Relaxed structures from a DFT study of NH2 adsorbed on Ir(111) precovered with 3.9 NH per nm²

They can include metastable forms and reference structures, such as a clean host or a free molecule. Learned potentials proposed many of the starting structures, and made any amorphous part.

A slab (H6Ir96N5), relaxed in rev-vdW-DF2 with the first 64 atoms held:
107
Lattice="10.9144 0 0 -5.4572 9.4522 0 0 0 27.5" pbc="T T F"
Ir 1.364 0.788 6
Ir 4.093 0.788 6
Ir 6.822 0.788 6
Ir 9.55 0.788 6
Ir 0 3.151 6
Ir 2.729 3.151 6
Ir 5.457 3.151 6
Ir 8.186 3.151 6
Ir -1.364 5.514 6
Ir 1.364 5.514 6
Ir 4.093 5.514 6
Ir 6.822 5.514 6
Ir -2.729 7.877 6
Ir 0 7.877 6
Ir 2.729 7.877 6
Ir 5.457 7.877 6
Ir 0 0 8.228
Ir 2.729 0 8.228
Ir 5.457 0 8.228
Ir 8.186 0 8.228
Ir -1.364 2.363 8.228
Ir 1.364 2.363 8.228
Ir 4.093 2.363 8.228
Ir 6.822 2.363 8.228
Ir -2.729 4.726 8.228
Ir 0 4.726 8.228
Ir 2.729 4.726 8.228
Ir 5.457 4.726 8.228
Ir -4.093 7.089 8.228
Ir -1.364 7.089 8.228
Ir 1.364 7.089 8.228
Ir 4.093 7.089 8.228
Ir 0 1.575 10.456
Ir 2.729 1.575 10.456
Ir 5.457 1.575 10.456
Ir 8.186 1.575 10.456
Ir -1.364 3.938 10.456
Ir 1.364 3.938 10.456
Ir 4.093 3.938 10.456
Ir 6.822 3.938 10.456
Ir -2.729 6.301 10.456
Ir 0 6.301 10.456
Ir 2.729 6.301 10.456
Ir 5.457 6.301 10.456
Ir -4.093 8.665 10.456
Ir -1.364 8.665 10.456
Ir 1.364 8.665 10.456
Ir 4.093 8.665 10.456
Ir 1.364 0.788 12.684
Ir 4.093 0.788 12.684
Ir 6.822 0.788 12.684
Ir 9.55 0.788 12.684
Ir 0 3.151 12.684
Ir 2.729 3.151 12.684
Ir 5.457 3.151 12.684
Ir 8.186 3.151 12.684
Ir -1.364 5.514 12.684
Ir 1.364 5.514 12.684
Ir 4.093 5.514 12.684
Ir 6.822 5.514 12.684
Ir -2.729 7.877 12.684
Ir 0 7.877 12.684
Ir 2.729 7.877 12.684
Ir 5.457 7.877 12.684
Ir 5.46 0.016 14.944
Ir 1.361 2.372 14.89
Ir 4.101 2.358 14.899
Ir 6.822 2.359 14.902
Ir 9.548 2.359 14.899
Ir -2.705 4.729 14.885
Ir 0.012 4.738 14.893
Ir 2.745 4.721 14.944
Ir 5.451 4.73 14.904
Ir -1.354 7.09 14.865
Ir 1.374 7.094 14.929
Ir 4.092 7.087 14.868
Ir 6.825 7.078 14.906
Ir -2.727 9.44 14.879
Ir 2.735 9.445 14.895
Ir -5.457 9.451 14.904
Ir 6.884 3.999 17.043
Ir 2.716 1.513 17.054
Ir -1.386 3.897 17.147
Ir 4.093 3.879 17.119
Ir 2.692 6.262 17.148
Ir -4.097 8.698 17.052
Ir -1.418 8.656 17.143
Ir 1.376 8.662 17.128
Ir -0.014 1.528 17.153
Ir 8.183 1.571 17.16
Ir 1.382 3.938 17.167
Ir -2.748 6.262 17.169
Ir 0.031 6.316 17.161
Ir 5.51 6.26 17.173
Ir 4.136 8.667 17.151
Ir 5.395 1.587 17.332
N 6.87 0.738 18.432
N 0.003 3.126 18.395
N -1.37 7.074 18.391
N 4.099 7.055 18.363
N 4.714 2.882 18.85
H 3.972 2.504 19.445
H -0.015 3.12 19.418
H 5.449 3.325 19.41
H -1.378 7.073 19.415
H 4.101 7.054 19.387
H 6.902 0.732 19.457

A slab (H6Ir96N5), relaxed in rev-vdW-DF2 with the first 64 atoms held:
107
Lattice="10.9144 0 0 -5.4572 9.4522 0 0 0 27.5" pbc="T T F"
Ir 1.364 0.788 6
Ir 4.093 0.788 6
Ir 6.822 0.788 6
Ir 9.55 0.788 6
Ir 0 3.151 6
Ir 2.729 3.151 6
Ir 5.457 3.151 6
Ir 8.186 3.151 6
Ir -1.364 5.514 6
Ir 1.364 5.514 6
Ir 4.093 5.514 6
Ir 6.822 5.514 6
Ir -2.729 7.877 6
Ir 0 7.877 6
Ir 2.729 7.877 6
Ir 5.457 7.877 6
Ir 0 0 8.228
Ir 2.729 0 8.228
Ir 5.457 0 8.228
Ir 8.186 0 8.228
Ir -1.364 2.363 8.228
Ir 1.364 2.363 8.228
Ir 4.093 2.363 8.228
Ir 6.822 2.363 8.228
Ir -2.729 4.726 8.228
Ir 0 4.726 8.228
Ir 2.729 4.726 8.228
Ir 5.457 4.726 8.228
Ir -4.093 7.089 8.228
Ir -1.364 7.089 8.228
Ir 1.364 7.089 8.228
Ir 4.093 7.089 8.228
Ir 0 1.575 10.456
Ir 2.729 1.575 10.456
Ir 5.457 1.575 10.456
Ir 8.186 1.575 10.456
Ir -1.364 3.938 10.456
Ir 1.364 3.938 10.456
Ir 4.093 3.938 10.456
Ir 6.822 3.938 10.456
Ir -2.729 6.301 10.456
Ir 0 6.301 10.456
Ir 2.729 6.301 10.456
Ir 5.457 6.301 10.456
Ir -4.093 8.665 10.456
Ir -1.364 8.665 10.456
Ir 1.364 8.665 10.456
Ir 4.093 8.665 10.456
Ir 1.364 0.788 12.684
Ir 4.093 0.788 12.684
Ir 6.822 0.788 12.684
Ir 9.55 0.788 12.684
Ir 0 3.151 12.684
Ir 2.729 3.151 12.684
Ir 5.457 3.151 12.684
Ir 8.186 3.151 12.684
Ir -1.364 5.514 12.684
Ir 1.364 5.514 12.684
Ir 4.093 5.514 12.684
Ir 6.822 5.514 12.684
Ir -2.729 7.877 12.684
Ir 0 7.877 12.684
Ir 2.729 7.877 12.684
Ir 5.457 7.877 12.684
Ir 0.01 0.004 14.899
Ir 8.188 0.003 14.902
Ir 1.351 2.359 14.923
Ir 4.115 2.36 14.915
Ir 6.846 2.358 14.948
Ir 9.545 2.366 14.924
Ir -2.728 4.731 14.911
Ir 0 4.726 14.861
Ir 2.733 4.706 14.907
Ir 5.466 4.717 14.864
Ir -1.354 7.083 14.895
Ir 1.369 7.088 14.902
Ir 4.096 7.074 14.872
Ir 6.822 7.081 14.895
Ir 0.001 9.447 14.896
Ir -2.727 9.451 14.899
Ir 2.738 6.341 17.049
Ir 4.155 8.577 17.045
Ir 0.016 1.537 17.13
Ir 5.437 1.528 17.142
Ir 2.749 1.611 17.082
Ir -1.373 3.985 17.097
Ir 6.853 3.973 17.144
Ir -2.721 6.31 17.138
Ir 1.426 3.907 17.171
Ir 4.077 3.892 17.167
Ir 0.057 6.32 17.152
Ir 5.423 6.3 17.163
Ir 1.371 8.61 17.153
Ir -4.111 8.661 17.18
Ir -1.371 8.663 17.16
Ir 8.266 1.604 17.316
N 6.786 0.734 18.404
N 0.027 4.711 18.375
N 5.452 4.704 18.394
N -2.732 7.875 18.417
N 9.725 1.524 18.839
H 6.754 0.709 19.428
H 9.737 0.669 19.404
H -1.153 2.357 19.432
H 5.442 4.704 19.418
H 0.058 4.755 19.399
H -2.723 7.88 19.441

A slab (H6Ir96N5), relaxed in rev-vdW-DF2 with the first 64 atoms held:
107
Lattice="10.9144 0 0 -5.4572 9.4522 0 0 0 27.5" pbc="T T F"
Ir 1.364 0.788 6
Ir 4.093 0.788 6
Ir 6.822 0.788 6
Ir 9.55 0.788 6
Ir 0 3.151 6
Ir 2.729 3.151 6
Ir 5.457 3.151 6
Ir 8.186 3.151 6
Ir -1.364 5.514 6
Ir 1.364 5.514 6
Ir 4.093 5.514 6
Ir 6.822 5.514 6
Ir -2.729 7.877 6
Ir 0 7.877 6
Ir 2.729 7.877 6
Ir 5.457 7.877 6
Ir 0 0 8.228
Ir 2.729 0 8.228
Ir 5.457 0 8.228
Ir 8.186 0 8.228
Ir -1.364 2.363 8.228
Ir 1.364 2.363 8.228
Ir 4.093 2.363 8.228
Ir 6.822 2.363 8.228
Ir -2.729 4.726 8.228
Ir 0 4.726 8.228
Ir 2.729 4.726 8.228
Ir 5.457 4.726 8.228
Ir -4.093 7.089 8.228
Ir -1.364 7.089 8.228
Ir 1.364 7.089 8.228
Ir 4.093 7.089 8.228
Ir 0 1.575 10.456
Ir 2.729 1.575 10.456
Ir 5.457 1.575 10.456
Ir 8.186 1.575 10.456
Ir -1.364 3.938 10.456
Ir 1.364 3.938 10.456
Ir 4.093 3.938 10.456
Ir 6.822 3.938 10.456
Ir -2.729 6.301 10.456
Ir 0 6.301 10.456
Ir 2.729 6.301 10.456
Ir 5.457 6.301 10.456
Ir -4.093 8.665 10.456
Ir -1.364 8.665 10.456
Ir 1.364 8.665 10.456
Ir 4.093 8.665 10.456
Ir 1.364 0.788 12.684
Ir 4.093 0.788 12.684
Ir 6.822 0.788 12.684
Ir 9.55 0.788 12.684
Ir 0 3.151 12.684
Ir 2.729 3.151 12.684
Ir 5.457 3.151 12.684
Ir 8.186 3.151 12.684
Ir -1.364 5.514 12.684
Ir 1.364 5.514 12.684
Ir 4.093 5.514 12.684
Ir 6.822 5.514 12.684
Ir -2.729 7.877 12.684
Ir 0 7.877 12.684
Ir 2.729 7.877 12.684
Ir 5.457 7.877 12.684
Ir 0.005 0.014 14.919
Ir 5.459 -0.001 14.916
Ir 1.372 2.361 14.9
Ir 4.095 2.368 14.864
Ir 6.816 2.369 14.902
Ir 9.545 2.363 14.902
Ir -2.715 4.716 14.885
Ir -0.009 4.719 14.927
Ir 2.742 4.731 14.896
Ir 5.475 4.731 14.924
Ir -4.084 7.087 14.911
Ir -1.357 7.079 14.903
Ir 1.366 7.088 14.861
Ir 4.1 7.085 14.883
Ir -2.721 9.449 14.906
Ir 2.734 9.431 14.888
Ir 8.141 1.502 17.047
Ir 1.406 3.942 17.026
Ir -0.006 1.613 17.14
Ir 6.833 3.937 17.127
Ir -2.676 6.307 17.147
Ir 0.023 6.327 17.13
Ir 5.426 6.305 17.148
Ir -1.404 8.639 17.061
Ir 2.709 1.548 17.157
Ir 5.5 1.556 17.163
Ir 4.113 3.99 17.154
Ir 2.743 6.271 17.181
Ir -4.053 8.686 17.17
Ir 1.383 8.7 17.175
Ir 4.105 8.707 17.159
Ir -1.308 3.907 17.336
N 4.099 2.368 18.359
N 8.121 4.768 18.424
N 1.377 7.104 18.4
N 5.47 7.893 18.402
N -0.583 2.648 18.855
H 9.604 2.205 19.426
H 4.112 2.365 19.383
H 0.165 3.033 19.438
H 8.083 4.785 19.448
H 1.369 7.112 19.424
H 5.473 7.889 19.425

A slab (H6Ir96N5), relaxed in rev-vdW-DF2 with the first 64 atoms held:
107
Lattice="10.9144 0 0 -5.4572 9.4522 0 0 0 27.5" pbc="T T F"
Ir 1.364 0.788 6
Ir 4.093 0.788 6
Ir 6.822 0.788 6
Ir 9.55 0.788 6
Ir 0 3.151 6
Ir 2.729 3.151 6
Ir 5.457 3.151 6
Ir 8.186 3.151 6
Ir -1.364 5.514 6
Ir 1.364 5.514 6
Ir 4.093 5.514 6
Ir 6.822 5.514 6
Ir -2.729 7.877 6
Ir 0 7.877 6
Ir 2.729 7.877 6
Ir 5.457 7.877 6
Ir 0 0 8.228
Ir 2.729 0 8.228
Ir 5.457 0 8.228
Ir 8.186 0 8.228
Ir -1.364 2.363 8.228
Ir 1.364 2.363 8.228
Ir 4.093 2.363 8.228
Ir 6.822 2.363 8.228
Ir -2.729 4.726 8.228
Ir 0 4.726 8.228
Ir 2.729 4.726 8.228
Ir 5.457 4.726 8.228
Ir -4.093 7.089 8.228
Ir -1.364 7.089 8.228
Ir 1.364 7.089 8.228
Ir 4.093 7.089 8.228
Ir 0 1.575 10.456
Ir 2.729 1.575 10.456
Ir 5.457 1.575 10.456
Ir 8.186 1.575 10.456
Ir -1.364 3.938 10.456
Ir 1.364 3.938 10.456
Ir 4.093 3.938 10.456
Ir 6.822 3.938 10.456
Ir -2.729 6.301 10.456
Ir 0 6.301 10.456
Ir 2.729 6.301 10.456
Ir 5.457 6.301 10.456
Ir -4.093 8.665 10.456
Ir -1.364 8.665 10.456
Ir 1.364 8.665 10.456
Ir 4.093 8.665 10.456
Ir 1.364 0.788 12.684
Ir 4.093 0.788 12.684
Ir 6.822 0.788 12.684
Ir 9.55 0.788 12.684
Ir 0 3.151 12.684
Ir 2.729 3.151 12.684
Ir 5.457 3.151 12.684
Ir 8.186 3.151 12.684
Ir -1.364 5.514 12.684
Ir 1.364 5.514 12.684
Ir 4.093 5.514 12.684
Ir 6.822 5.514 12.684
Ir -2.729 7.877 12.684
Ir 0 7.877 12.684
Ir 2.729 7.877 12.684
Ir 5.457 7.877 12.684
Ir 2.735 -0.001 14.905
Ir 6.805 2.349 14.941
Ir 1.377 2.356 14.93
Ir 4.103 2.362 14.896
Ir 9.546 2.353 14.908
Ir -2.708 4.722 14.901
Ir 0.006 4.726 14.892
Ir 2.722 4.726 14.9
Ir 5.462 4.735 14.885
Ir -1.361 7.081 14.852
Ir 1.369 7.092 14.922
Ir 4.09 7.091 14.868
Ir 6.823 7.082 14.91
Ir 0.002 9.445 14.912
Ir 2.73 9.441 14.892
Ir -5.449 9.451 14.904
Ir 4.101 3.962 17.032
Ir 2.778 1.566 17.14
Ir 8.174 1.562 17.148
Ir 6.836 3.997 17.073
Ir 2.691 6.275 17.146
Ir -1.401 8.601 17.085
Ir -4.094 8.704 17.057
Ir 1.37 8.655 17.14
Ir 4.136 8.681 17.148
Ir -0.001 1.531 17.158
Ir -1.393 3.893 17.153
Ir 1.396 3.957 17.166
Ir -2.757 6.254 17.172
Ir 0.029 6.306 17.158
Ir 5.502 6.269 17.183
Ir 5.415 1.633 17.337
N 6.869 0.746 18.434
N 0.013 3.136 18.392
N -1.374 7.059 18.396
N 4.09 7.076 18.367
N 3.956 1.605 18.864
H 3.956 0.764 19.448
H 3.9 2.453 19.435
H 0.007 3.128 19.415
H -1.377 7.036 19.42
H 4.09 7.073 19.391
H 6.908 0.746 19.458

A slab (H4Ir96N4), relaxed in rev-vdW-DF2 with the first 64 atoms held:
104
Lattice="10.9144 0 0 -5.4572 9.4522 0 0 0 27.5" pbc="T T F"
Ir 1.364 0.788 6
Ir 4.093 0.788 6
Ir 6.822 0.788 6
Ir 9.55 0.788 6
Ir 0 3.151 6
Ir 2.729 3.151 6
Ir 5.457 3.151 6
Ir 8.186 3.151 6
Ir -1.364 5.514 6
Ir 1.364 5.514 6
Ir 4.093 5.514 6
Ir 6.822 5.514 6
Ir -2.729 7.877 6
Ir 0 7.877 6
Ir 2.729 7.877 6
Ir 5.457 7.877 6
Ir 0 0 8.228
Ir 2.729 0 8.228
Ir 5.457 0 8.228
Ir 8.186 0 8.228
Ir -1.364 2.363 8.228
Ir 1.364 2.363 8.228
Ir 4.093 2.363 8.228
Ir 6.822 2.363 8.228
Ir -2.729 4.726 8.228
Ir 0 4.726 8.228
Ir 2.729 4.726 8.228
Ir 5.457 4.726 8.228
Ir -4.093 7.089 8.228
Ir -1.364 7.089 8.228
Ir 1.364 7.089 8.228
Ir 4.093 7.089 8.228
Ir 0 1.575 10.456
Ir 2.729 1.575 10.456
Ir 5.457 1.575 10.456
Ir 8.186 1.575 10.456
Ir -1.364 3.938 10.456
Ir 1.364 3.938 10.456
Ir 4.093 3.938 10.456
Ir 6.822 3.938 10.456
Ir -2.729 6.301 10.456
Ir 0 6.301 10.456
Ir 2.729 6.301 10.456
Ir 5.457 6.301 10.456
Ir -4.093 8.665 10.456
Ir -1.364 8.665 10.456
Ir 1.364 8.665 10.456
Ir 4.093 8.665 10.456
Ir 1.364 0.788 12.684
Ir 4.093 0.788 12.684
Ir 6.822 0.788 12.684
Ir 9.55 0.788 12.684
Ir 0 3.151 12.684
Ir 2.729 3.151 12.684
Ir 5.457 3.151 12.684
Ir 8.186 3.151 12.684
Ir -1.364 5.514 12.684
Ir 1.364 5.514 12.684
Ir 4.093 5.514 12.684
Ir 6.822 5.514 12.684
Ir -2.729 7.877 12.684
Ir 0 7.877 12.684
Ir 2.729 7.877 12.684
Ir 5.457 7.877 12.684
Ir 8.185 0.003 14.9
Ir -1.364 2.363 14.911
Ir 1.365 2.372 14.895
Ir 4.114 2.364 14.909
Ir 6.828 2.369 14.899
Ir -2.721 4.729 14.924
Ir -0.002 4.726 14.871
Ir 2.731 4.716 14.911
Ir 5.463 4.724 14.87
Ir -1.357 7.079 14.898
Ir 1.368 7.088 14.905
Ir 4.093 7.08 14.892
Ir 6.823 7.078 14.9
Ir -5.448 9.449 14.889
Ir -0.002 9.448 14.902
Ir -2.725 9.451 14.901
Ir 0.01 1.522 17.062
Ir 2.74 1.615 17.079
Ir -1.399 3.895 17.148
Ir -2.725 6.305 17.139
Ir 2.732 6.344 17.055
Ir 4.154 8.634 17.082
Ir 5.434 1.529 17.153
Ir 8.229 1.576 17.171
Ir 1.41 3.895 17.172
Ir 4.067 3.896 17.164
Ir 6.855 3.948 17.16
Ir 0.043 6.314 17.156
Ir 5.419 6.313 17.16
Ir 1.37 8.619 17.157
Ir -4.117 8.677 17.181
Ir -1.373 8.657 17.157
N 6.841 0.765 18.391
N 0.002 4.696 18.359
N 5.447 4.711 18.381
N -2.742 7.875 18.413
H 6.844 0.755 19.414
H 0.004 4.684 19.384
H 5.443 4.708 19.405
H -2.736 7.89 19.437
